Relaxed structures from a DFT study of an N dangling bond (backed by three Ga) near the interface of SiO2 on the polar faces of GaN

They can include metastable forms and reference structures, such as a clean host or a free molecule. Learned potentials proposed many of the starting structures, and made any amorphous part.

A periodic cell (Ga79H5N75O73Si33, net moment 1 μB), relaxed in HSE06:
265
Lattice="11.4786 0 0 -0.4415 11.4701 0 0.483 -0.349 25.1699" pbc="T T T"
N 2.305 8.857 0.442
N 8.455 7.212 0.509
N 4.596 11.125 0.611
N 9.38 4.196 0.704
N 6.246 4.889 0.749
N 3.222 5.744 0.721
N 0.12 6.482 0.717
N 5.412 8.019 0.694
N 1.894 0.479 0.855
N 10.314 1.212 0.921
N 7.196 1.934 0.907
N 1.011 3.477 0.857
N 7.713 10.359 0.862
N 4.11 2.733 0.967
N 10.716 9.564 1.025
Ga 10.243 7.715 1.241
Ga 4.077 9.358 1.22
Ga 8.009 5.44 1.266
Ga 1.879 7.073 1.267
Ga 7.196 8.554 1.332
Ga 1.056 10.111 1.312
Ga 6.754 0.123 1.396
Ga 3.723 0.896 1.356
Ga 8.973 2.449 1.445
Ga 2.764 4.006 1.439
Ga 11.123 4.744 1.367
Ga 4.996 6.211 1.374
Ga 0.566 1.715 1.509
Ga 5.877 3.195 1.529
Ga 9.437 10.922 1.494
N 1.896 7.056 3.249
N 10.247 7.779 3.245
N 4.09 9.326 3.221
N 3.678 0.901 3.335
N 11.144 4.732 3.322
N 8.055 5.506 3.256
N 4.983 6.265 3.314
N 7.186 8.544 3.283
N 1.028 10.084 3.286
N 6.747 0.13 3.353
N 0.581 1.688 3.427
N 8.947 2.451 3.395
N 5.865 3.201 3.441
N 2.764 3.987 3.371
N 9.408 10.863 3.426
Ga 3.213 5.78 3.948
Ga 0.12 6.531 3.903
Ga 8.501 7.269 3.938
Ga 5.41 8.058 3.923
Ga 2.348 8.823 3.931
Ga 10.739 9.553 3.934
Ga 1.911 0.389 3.969
Ga 10.285 1.184 4.028
Ga 7.187 1.91 4.012
Ga 4.081 2.689 4.003
Ga 0.998 3.484 3.999
Ga 9.371 4.252 3.965
Ga 6.312 5.007 3.98
Ga 7.63 10.324 3.974
Ga 4.54 11.088 3.962
N 1.893 0.387 5.92
N 7.171 1.921 5.947
N 0.994 3.469 5.929
N 9.368 4.252 5.914
N 6.302 5.008 5.926
N 3.225 5.769 5.893
N 0.124 6.528 5.875
N 8.502 7.282 5.899
N 5.422 8.055 5.895
N 2.348 8.832 5.892
N 10.745 9.562 5.892
N 7.631 10.327 5.927
N 4.542 11.094 5.925
N 10.283 1.17 5.973
N 4.074 2.699 5.952
Ga 8.936 2.458 6.536
Ga 11.144 4.738 6.528
Ga 1.903 7.043 6.502
Ga 10.268 7.797 6.531
Ga 9.413 10.823 6.539
Ga 6.752 0.133 6.566
Ga 3.649 0.898 6.554
Ga 0.593 1.678 6.564
Ga 5.855 3.222 6.553
Ga 2.748 4 6.554
Ga 8.05 5.515 6.59
Ga 4.981 6.276 6.569
Ga 7.184 8.551 6.567
Ga 4.109 9.315 6.571
Ga 1.011 10.085 6.568
N 1.925 7.046 8.429
N 6.762 0.139 8.521
N 3.641 0.902 8.504
N 0.605 1.669 8.52
N 8.918 2.455 8.462
N 5.842 3.23 8.5
N 2.716 4.012 8.493
N 11.138 4.716 8.471
N 4.986 6.273 8.531
N 10.26 7.799 8.486
N 7.195 8.557 8.531
N 4.125 9.315 8.546
N 1.013 10.092 8.544
N 9.432 10.81 8.49
N 8.029 5.511 8.553
Ga 10.266 1.173 9.006
Ga 0.155 6.521 8.995
Ga 7.161 1.949 9.124
Ga 4.047 2.729 9.057
Ga 9.369 4.222 9.123
Ga 2.329 8.796 9.135
Ga 4.544 11.133 9.119
Ga 1.905 0.395 9.221
Ga 0.973 3.461 9.18
Ga 6.261 4.986 9.236
Ga 3.211 5.774 9.172
Ga 8.509 7.285 9.193
Ga 5.459 8.025 9.2
Ga 10.745 9.544 9.2
Ga 7.672 10.341 9.16
N 10.23 1.185 10.882
N 3.984 2.76 10.94
N 0.217 6.522 10.86
N 7.121 1.958 11.072
N 9.352 4.208 11.06
N 3.223 5.767 11.095
N 2.37 8.802 11.083
N 7.739 10.37 11.106
N 4.531 11.152 11.101
N 0.893 3.431 11.201
N 6.213 4.957 11.249
N 8.506 7.272 11.171
N 5.481 8.053 11.219
N 10.789 9.487 11.241
N 1.926 0.407 11.277
Ga 4.124 9.341 11.46
Ga 11.099 4.844 11.596
Ga 6.796 0.161 11.688
Ga 3.744 1.049 11.725
Ga 0.431 1.574 11.689
Ga 8.919 2.416 11.651
Ga 5.715 3.12 11.716
Ga 10.344 7.597 11.659
Ga 9.537 10.91 11.666
Ga 2.712 4 11.78
Ga 8.016 5.451 11.763
Ga 1.89 7.002 11.773
Ga 7.267 8.623 11.877
Ga 1.093 10.034 11.915
Ga 4.909 6.269 11.953
O 10.623 6.043 13.049
O 10.958 0.335 13.168
O 4.872 2.058 13.2
H 2.721 3.932 13.31
H 1.668 6.94 13.286
O 6.645 -0.148 13.43
O 8.949 1.999 13.414
O 8.184 5.305 13.553
O 7.396 8.957 13.667
O 1.482 9.769 13.659
O 4.782 6.385 13.778
Si 9.827 0.935 14.236
Si 9.602 5.579 14.238
Si 7.072 10.374 14.387
O 8.499 11.131 14.726
Si 4.948 2.423 14.806
O 6.051 3.629 14.882
O 3.145 8.066 14.925
Si 2.38 9.487 14.95
O 10.141 4.254 14.963
O 3.547 10.624 14.974
Si 3.922 6.664 15.117
O 3.5 2.911 15.329
O 2.812 5.477 15.312
O 9.613 6.823 15.273
O 10.584 1.683 15.45
O 5.411 1.194 15.732
O 0.975 3.499 15.685
O 6.109 10.254 15.698
Si 10.887 3.203 15.93
Si 2.485 4.02 15.928
O 7.368 5.827 16.033
Si 4.739 11.076 15.977
Si 6.773 4.302 16.17
O 1.519 9.565 16.301
Si 8.515 6.93 16.44
O 4.782 6.764 16.529
O 7.898 3.285 16.709
O 8.183 8.504 16.671
O 10.491 9.852 16.86
O 5.622 4.431 17.306
O 10.343 3.337 17.467
O 2.616 4.117 17.511
Si 0.485 9.579 17.511
Si 9.015 9.634 17.497
O 4.253 10.798 17.493
O 8.106 10.957 17.688
Si 5.269 5.923 17.85
O 9.113 6.449 17.862
Si 8.817 3.191 18.048
O 0.529 8.155 18.303
O 0.894 10.783 18.532
O 6.601 6.416 18.682
O 8.57 1.808 18.823
Si 2.748 4.858 18.92
O 4.062 5.811 18.913
Si 4.884 -0.193 19.026
Si 8.011 0.305 18.996
O 9.378 9.191 19.017
O 8.357 4.349 19.093
Si 8.133 5.957 19.058
O 6.424 0.258 19.161
O 1.461 5.791 19.217
O 3.997 1.141 19.281
Si 0.99 7.291 19.597
O 2.913 3.641 19.948
O 4.026 10.034 20.007
Si 1.193 -0.148 20.059
O 2.264 8.039 20.246
O 1.649 1.39 20.274
Si 3.13 2.084 20.282
O 8.158 11.078 20.34
O 8.599 6.616 20.447
Si 9.434 10.099 20.363
O 10.699 11.091 20.492
O 11.226 7.132 20.647
Si 2.868 9.367 20.942
O 1.684 10.46 21.048
Si 9.764 7.36 21.292
O 9.473 8.945 21.477
O 3.958 2.177 21.664
O 5.369 0.043 22.344
O 3.235 8.933 22.47
Si 4.832 1.473 22.805
O 9.646 6.753 22.814
O 5.723 8.96 23.42
O 4.933 4.49 23.503
O 11.058 4.598 23.545
O 1.14 7.631 23.516
O 6.034 2.246 23.577
O 9.796 2.229 23.627
O 8.366 4.406 23.64
O 2.34 5.032 23.569
O 1.125 1.187 23.747
O 6.974 6.564 23.661
O 7.81 -0.253 23.819
O 4.277 6.916 23.812
O 8.308 8.637 23.839
Si 2.285 8.7 23.784
Ga 5.622 10.702 23.783
O 3.702 1.026 23.948
Ga 0.776 5.888 23.926
Si 8.526 7.055 23.938
O 1.646 10.197 23.898
O 9.935 10.635 23.903
Si 9.796 3.767 24.049
Ga 6.606 4.006 23.966
Ga 10.862 0.887 24.116
Si 3.785 5.387 24.094
Si 5.738 7.56 24.094
Si 2.315 0.277 24.265
Si 8.459 10.161 24.269
H 1.503 3.07 25.006
H 7.653 1.549 25.053
H 4.675 2.401 25.123

A periodic cell (Ga79H5N75O73Si33, charge -1), relaxed in HSE06:
265
Lattice="11.4786 0 0 -0.4415 11.4701 0 0.483 -0.349 25.1699" pbc="T T T"
N 2.305 8.859 0.441
N 8.456 7.225 0.514
N 4.585 11.129 0.633
N 9.381 4.202 0.715
N 3.224 5.745 0.739
N 0.12 6.495 0.736
N 5.412 8.027 0.707
N 6.25 4.895 0.761
N 1.893 0.474 0.86
N 10.309 1.201 0.919
N 7.195 1.942 0.915
N 1.007 3.481 0.873
N 7.721 10.373 0.856
N 4.11 2.733 0.992
N 10.716 9.575 0.969
Ga 10.279 7.813 1.238
Ga 4.059 9.36 1.227
Ga 8.019 5.461 1.268
Ga 1.875 7.086 1.274
Ga 7.211 8.569 1.33
Ga 0.972 10.088 1.302
Ga 6.764 0.124 1.391
Ga 3.709 0.892 1.376
Ga 8.98 2.442 1.442
Ga 11.122 4.761 1.376
Ga 5 6.219 1.382
Ga 0.559 1.706 1.506
Ga 5.88 3.201 1.537
Ga 2.76 4.008 1.452
Ga 9.497 10.863 1.474
N 4.096 9.325 3.233
N 11.147 4.729 3.335
N 8.052 5.505 3.264
N 4.986 6.267 3.325
N 1.899 7.057 3.263
N 10.244 7.751 3.285
N 7.191 8.546 3.289
N 1.054 10.091 3.313
N 6.746 0.133 3.357
N 3.679 0.906 3.354
N 0.582 1.687 3.432
N 8.948 2.455 3.4
N 2.765 3.989 3.386
N 9.399 10.874 3.44
N 5.866 3.203 3.452
Ga 3.213 5.785 3.95
Ga 0.116 6.531 3.91
Ga 8.509 7.269 3.941
Ga 5.418 8.062 3.921
Ga 2.349 8.83 3.936
Ga 10.742 9.549 3.869
Ga 1.911 0.383 3.972
Ga 10.283 1.177 4.021
Ga 7.191 1.909 4.009
Ga 4.083 2.691 4.007
Ga 0.996 3.48 3.999
Ga 9.372 4.254 3.962
Ga 6.316 5.009 3.981
Ga 7.639 10.329 3.967
Ga 4.542 11.087 3.961
N 1.895 0.391 5.933
N 0.997 3.468 5.936
N 9.369 4.252 5.92
N 6.304 5.008 5.934
N 3.23 5.768 5.902
N 0.131 6.523 5.893
N 8.499 7.28 5.914
N 5.425 8.054 5.902
N 2.355 8.828 5.907
N 10.747 9.562 5.879
N 7.63 10.326 5.934
N 4.544 11.094 5.933
N 10.286 1.174 5.979
N 7.173 1.921 5.951
N 4.077 2.7 5.962
Ga 8.939 2.458 6.532
Ga 11.146 4.737 6.527
Ga 1.906 7.041 6.504
Ga 10.272 7.803 6.515
Ga 9.42 10.818 6.519
Ga 6.756 0.132 6.561
Ga 3.65 0.897 6.552
Ga 0.593 1.678 6.561
Ga 5.858 3.222 6.551
Ga 2.75 4 6.551
Ga 8.053 5.515 6.589
Ga 4.984 6.277 6.566
Ga 7.187 8.552 6.565
Ga 4.112 9.314 6.57
Ga 1.006 10.082 6.55
N 1.928 7.043 8.437
N 6.764 0.139 8.524
N 3.644 0.902 8.509
N 0.606 1.67 8.525
N 8.92 2.455 8.465
N 5.844 3.23 8.504
N 2.718 4.011 8.497
N 11.139 4.715 8.477
N 4.988 6.272 8.536
N 10.262 7.799 8.485
N 7.196 8.557 8.537
N 1.014 10.091 8.542
N 9.434 10.81 8.486
N 8.031 5.509 8.559
N 4.128 9.314 8.554
Ga 10.266 1.17 8.998
Ga 0.156 6.522 8.989
Ga 7.164 1.948 9.12
Ga 4.049 2.729 9.053
Ga 9.371 4.22 9.121
Ga 2.329 8.796 9.128
Ga 4.547 11.133 9.113
Ga 1.905 0.392 9.209
Ga 0.975 3.461 9.174
Ga 6.264 4.985 9.233
Ga 3.214 5.773 9.171
Ga 8.512 7.285 9.186
Ga 5.462 8.024 9.197
Ga 10.746 9.544 9.187
Ga 7.675 10.341 9.152
N 10.232 1.183 10.881
N 3.986 2.759 10.94
N 0.218 6.521 10.859
N 7.123 1.956 11.072
N 9.354 4.205 11.063
N 3.226 5.766 11.097
N 2.37 8.801 11.081
N 7.74 10.369 11.106
N 4.533 11.15 11.101
N 0.896 3.432 11.201
N 8.508 7.271 11.171
N 5.483 8.05 11.223
N 10.791 9.487 11.237
N 1.927 0.404 11.277
N 6.214 4.956 11.252
Ga 4.126 9.339 11.449
Ga 8.921 2.413 11.649
Ga 11.101 4.843 11.592
Ga 10.346 7.601 11.647
Ga 6.798 0.159 11.683
Ga 3.743 1.045 11.714
Ga 0.436 1.576 11.673
Ga 5.718 3.118 11.711
Ga 9.539 10.907 11.659
Ga 2.714 3.998 11.778
Ga 8.019 5.449 11.76
Ga 1.89 7.001 11.768
Ga 7.269 8.623 11.872
Ga 1.093 10.033 11.908
Ga 4.911 6.268 11.952
O 10.629 6.035 13.052
O 10.95 0.321 13.17
O 4.875 2.056 13.199
H 2.722 3.93 13.308
H 1.672 6.939 13.283
O 6.646 -0.146 13.428
O 8.95 1.997 13.414
O 8.186 5.304 13.552
O 7.395 8.957 13.665
O 1.478 9.763 13.656
O 4.784 6.379 13.781
Si 9.824 0.929 14.233
Si 9.604 5.575 14.236
Si 7.069 10.373 14.385
O 8.491 11.132 14.734
Si 4.948 2.42 14.801
O 6.051 3.626 14.883
O 3.15 8.065 14.926
Si 2.375 9.482 14.946
O 10.137 4.251 14.969
O 3.538 10.624 14.975
Si 3.922 6.66 15.116
O 3.5 2.909 15.326
O 2.808 5.475 15.309
O 9.612 6.819 15.273
O 10.584 1.678 15.447
O 5.408 1.192 15.731
O 0.973 3.495 15.682
O 6.101 10.248 15.693
Si 10.886 3.197 15.928
Si 2.484 4.017 15.923
O 7.364 5.825 16.031
Si 4.734 11.073 15.976
Si 6.773 4.3 16.169
O 1.51 9.552 16.294
Si 8.512 6.927 16.438
O 4.778 6.756 16.532
O 7.9 3.284 16.706
O 8.179 8.502 16.666
O 10.485 9.851 16.854
O 5.624 4.425 17.307
O 10.343 3.329 17.466
O 2.619 4.112 17.505
Si 0.478 9.573 17.507
Si 9.01 9.634 17.493
O 4.25 10.792 17.49
O 8.099 10.956 17.681
Si 5.266 5.916 17.854
O 9.108 6.445 17.859
Si 8.816 3.187 18.046
O 0.513 8.148 18.296
O 0.895 10.78 18.518
O 6.599 6.41 18.682
O 8.565 1.803 18.818
Si 2.741 4.849 18.917
O 4.059 5.799 18.914
Si 4.879 -0.201 19.026
Si 8.007 0.3 18.994
O 9.368 9.191 19.011
O 8.356 4.346 19.089
Si 8.133 5.954 19.061
O 6.42 0.253 19.155
O 1.451 5.783 19.199
O 3.994 1.136 19.273
Si 0.983 7.283 19.591
O 2.899 3.629 19.94
O 4.026 10.024 20
Si 1.196 -0.162 20.053
O 2.269 8.025 20.212
O 1.656 1.374 20.276
Si 3.133 2.076 20.285
O 8.154 11.074 20.336
O 8.601 6.61 20.445
Si 9.433 10.096 20.363
O 10.696 11.09 20.468
O 11.222 7.122 20.64
Si 2.872 9.343 20.938
O 1.679 10.429 21.027
Si 9.764 7.353 21.301
O 9.476 8.938 21.465
O 3.976 2.183 21.651
O 5.319 0.035 22.373
O 3.245 8.887 22.445
Si 4.83 1.488 22.82
O 9.635 6.76 22.819
O 5.703 8.961 23.431
O 4.926 4.474 23.525
O 1.162 7.632 23.49
O 6.055 2.251 23.559
O 9.813 2.254 23.627
O 8.366 4.411 23.646
O 11.055 4.628 23.553
O 2.337 5.031 23.589
O 6.977 6.575 23.668
O 1.127 1.185 23.75
O 4.286 6.903 23.821
Si 2.3 8.702 23.785
O 8.297 8.658 23.826
O 1.74 10.228 23.847
Ga 5.582 10.697 23.815
O 9.861 10.703 23.761
O 7.756 -0.242 23.851
O 3.691 1.1 23.967
Ga 6.61 4.009 23.98
Ga 0.78 5.909 23.955
Si 8.527 7.081 23.955
Ga 10.861 0.893 24.119
Si 9.8 3.786 24.061
Si 3.783 5.382 24.115
Si 5.738 7.562 24.11
Si 2.328 0.293 24.278
Si 8.445 10.188 24.257
H 1.503 3.077 25.021
H 7.648 1.553 25.061
H 4.656 2.396 25.147

A periodic cell (Ga79H5N75O73Si33, charge +1), relaxed in HSE06:
265
Lattice="11.4786 0 0 -0.4415 11.4701 0 0.483 -0.349 25.1699" pbc="T T T"
N 2.303 8.848 0.443
N 8.454 7.196 0.505
N 4.605 11.117 0.602
N 9.383 4.183 0.706
N 6.247 4.88 0.744
N 3.225 5.735 0.711
N 0.124 6.47 0.707
N 5.412 8.01 0.687
N 1.895 0.466 0.859
N 10.317 1.197 0.936
N 7.2 1.925 0.907
N 1.014 3.468 0.852
N 7.719 10.345 0.876
N 4.111 2.724 0.959
N 10.708 9.543 1.076
Ga 10.238 7.687 1.197
Ga 4.082 9.352 1.211
Ga 3.731 0.888 1.346
Ga 8.008 5.423 1.262
Ga 1.885 7.062 1.255
Ga 7.19 8.54 1.328
Ga 1.062 10.1 1.303
Ga 6.755 0.116 1.397
Ga 8.973 2.441 1.448
Ga 2.769 3.999 1.431
Ga 11.125 4.731 1.359
Ga 4.997 6.203 1.366
Ga 0.572 1.71 1.509
Ga 5.878 3.187 1.523
Ga 9.432 10.915 1.514
N 1.902 7.055 3.24
N 10.258 7.802 3.234
N 4.091 9.327 3.215
N 3.679 0.901 3.328
N 11.146 4.738 3.316
N 8.06 5.509 3.251
N 4.986 6.264 3.307
N 7.184 8.545 3.28
N 1.021 10.084 3.293
N 6.747 0.131 3.352
N 0.582 1.692 3.427
N 8.949 2.454 3.396
N 5.868 3.201 3.436
N 2.767 3.986 3.364
N 9.409 10.866 3.449
Ga 3.221 5.775 3.944
Ga 0.14 6.526 3.893
Ga 8.489 7.272 3.929
Ga 5.407 8.056 3.922
Ga 2.358 8.816 3.926
Ga 1.917 0.401 3.969
Ga 10.286 1.198 4.037
Ga 7.187 1.912 4.014
Ga 4.085 2.69 4
Ga 1.004 3.489 3.997
Ga 9.373 4.256 3.965
Ga 6.313 5.006 3.977
Ga 10.743 9.565 3.957
Ga 7.619 10.324 3.98
Ga 4.539 11.089 3.962
N 1.892 0.391 5.918
N 7.17 1.925 5.946
N 4.074 2.704 5.948
N 0.994 3.475 5.925
N 9.368 4.256 5.911
N 6.302 5.014 5.921
N 3.224 5.774 5.888
N 0.121 6.537 5.864
N 8.508 7.29 5.89
N 5.422 8.059 5.891
N 2.345 8.839 5.886
N 10.744 9.568 5.902
N 7.631 10.332 5.929
N 4.541 11.099 5.922
N 10.283 1.175 5.976
Ga 8.933 2.464 6.54
Ga 11.143 4.74 6.527
Ga 1.904 7.048 6.497
Ga 10.267 7.801 6.539
Ga 6.75 0.14 6.57
Ga 3.651 0.904 6.556
Ga 0.593 1.685 6.569
Ga 5.855 3.227 6.554
Ga 2.749 4.004 6.554
Ga 8.049 5.517 6.588
Ga 4.981 6.281 6.569
Ga 7.183 8.555 6.569
Ga 4.112 9.322 6.572
Ga 1.014 10.093 6.578
Ga 9.409 10.831 6.551
N 1.921 7.054 8.426
N 6.76 0.145 8.521
N 3.638 0.908 8.503
N 0.604 1.676 8.52
N 8.917 2.462 8.462
N 5.84 3.237 8.497
N 2.714 4.018 8.493
N 11.138 4.726 8.468
N 8.028 5.519 8.547
N 4.984 6.279 8.529
N 10.259 7.805 8.487
N 7.194 8.562 8.528
N 4.122 9.322 8.541
N 1.012 10.1 8.548
N 9.431 10.816 8.493
Ga 10.264 1.18 9.012
Ga 0.153 6.528 8.998
Ga 7.16 1.955 9.128
Ga 4.048 2.735 9.058
Ga 9.367 4.229 9.124
Ga 2.33 8.806 9.138
Ga 4.542 11.14 9.124
Ga 1.904 0.405 9.232
Ga 0.972 3.467 9.185
Ga 6.259 4.991 9.238
Ga 3.211 5.779 9.167
Ga 8.506 7.291 9.198
Ga 5.456 8.032 9.204
Ga 10.744 9.552 9.211
Ga 7.669 10.348 9.165
N 10.228 1.192 10.884
N 3.981 2.768 10.94
N 0.215 6.531 10.862
N 7.118 1.965 11.072
N 9.351 4.216 11.058
N 3.217 5.777 11.095
N 2.369 8.811 11.084
N 7.737 10.377 11.108
N 4.529 11.16 11.101
N 0.889 3.438 11.205
N 6.21 4.964 11.246
N 8.503 7.279 11.169
N 5.478 8.061 11.217
N 10.786 9.494 11.245
N 1.926 0.416 11.28
Ga 4.125 9.352 11.471
Ga 11.094 4.852 11.604
Ga 6.796 0.169 11.694
Ga 3.745 1.058 11.738
Ga 0.425 1.576 11.706
Ga 8.917 2.424 11.655
Ga 5.714 3.127 11.721
Ga 10.339 7.604 11.672
Ga 9.533 10.918 11.672
Ga 2.71 4.005 11.772
Ga 8.013 5.458 11.766
Ga 1.887 7.014 11.765
Ga 7.265 8.63 11.881
Ga 1.09 10.045 11.923
Ga 4.91 6.278 11.957
O 10.62 6.056 13.048
O 10.965 0.353 13.166
O 4.868 2.059 13.196
H 2.722 3.945 13.306
H 1.657 6.955 13.283
O 6.641 -0.152 13.431
O 8.946 2.003 13.413
O 8.185 5.308 13.55
O 7.395 8.956 13.668
O 1.478 9.773 13.661
O 4.779 6.389 13.776
Si 9.826 0.943 14.239
Si 9.6 5.584 14.243
Si 7.072 10.374 14.39
O 8.504 11.131 14.711
Si 4.945 2.425 14.807
O 6.048 3.63 14.878
O 3.13 8.06 14.912
O 10.146 4.257 14.954
Si 2.378 9.489 14.953
O 3.554 10.616 14.97
Si 3.917 6.664 15.115
O 3.493 2.913 15.319
O 2.807 5.473 15.296
O 9.612 6.827 15.275
O 10.578 1.688 15.454
O 5.406 1.195 15.729
O 0.973 3.499 15.687
O 6.114 10.259 15.702
Si 10.885 3.209 15.934
Si 2.481 4.02 15.928
O 7.367 5.829 16.029
Si 4.739 11.076 15.979
Si 6.769 4.305 16.168
O 1.523 9.572 16.305
Si 8.512 6.932 16.443
O 4.772 6.767 16.527
O 7.894 3.287 16.707
O 8.182 8.507 16.674
O 10.493 9.849 16.861
O 5.617 4.435 17.301
O 10.337 3.347 17.466
O 2.62 4.125 17.509
Si 0.485 9.578 17.514
Si 9.018 9.633 17.5
O 4.25 10.799 17.492
O 8.111 10.958 17.691
Si 5.264 5.927 17.849
O 9.11 6.449 17.864
Si 8.811 3.194 18.047
O 0.534 8.15 18.299
O 0.89 10.777 18.543
O 6.597 6.42 18.678
O 8.568 1.81 18.822
Si 2.75 4.859 18.922
O 4.061 5.816 18.915
Si 4.885 -0.193 19.025
Si 8.012 0.307 18.995
O 9.384 9.191 19.021
O 8.348 4.35 19.095
Si 8.127 5.957 19.056
O 6.425 0.255 19.161
O 1.462 5.788 19.226
O 3.997 1.139 19.286
Si 0.99 7.289 19.596
O 2.92 3.64 19.949
O 4.027 10.033 20.009
Si 1.191 -0.147 20.066
O 1.645 1.392 20.277
Si 3.128 2.083 20.282
O 2.257 8.04 20.255
O 8.159 11.081 20.342
O 8.592 6.616 20.448
Si 9.433 10.099 20.366
O 10.7 11.087 20.514
O 11.225 7.135 20.647
Si 2.867 9.371 20.939
O 1.689 10.468 21.06
Si 9.761 7.361 21.283
O 9.464 8.944 21.484
O 3.948 2.169 21.673
O 5.392 0.044 22.334
O 3.232 8.939 22.475
Si 4.832 1.463 22.801
O 9.651 6.742 22.809
O 5.732 8.954 23.415
O 4.941 4.492 23.491
O 11.064 4.569 23.546
O 1.134 7.618 23.525
O 6.025 2.237 23.591
O 9.788 2.2 23.648
O 8.372 4.394 23.643
O 2.344 5.019 23.561
O 6.972 6.549 23.656
O 7.843 -0.269 23.818
O 1.125 1.178 23.759
O 4.272 6.916 23.809
Si 2.281 8.691 23.778
Ga 5.646 10.698 23.766
O 3.707 0.989 23.946
Ga 0.778 5.866 23.902
Si 8.525 7.032 23.925
O 8.308 8.616 23.852
O 1.619 10.177 23.915
Si 9.797 3.746 24.05
Ga 6.608 3.996 23.956
O 9.971 10.59 23.956
Ga 10.867 0.864 24.122
Si 3.789 5.381 24.081
Si 5.739 7.552 24.083
Si 2.315 0.258 24.262
Si 8.473 10.134 24.284
H 1.506 3.057 25.001
H 7.661 1.542 25.053
H 4.687 2.394 25.115
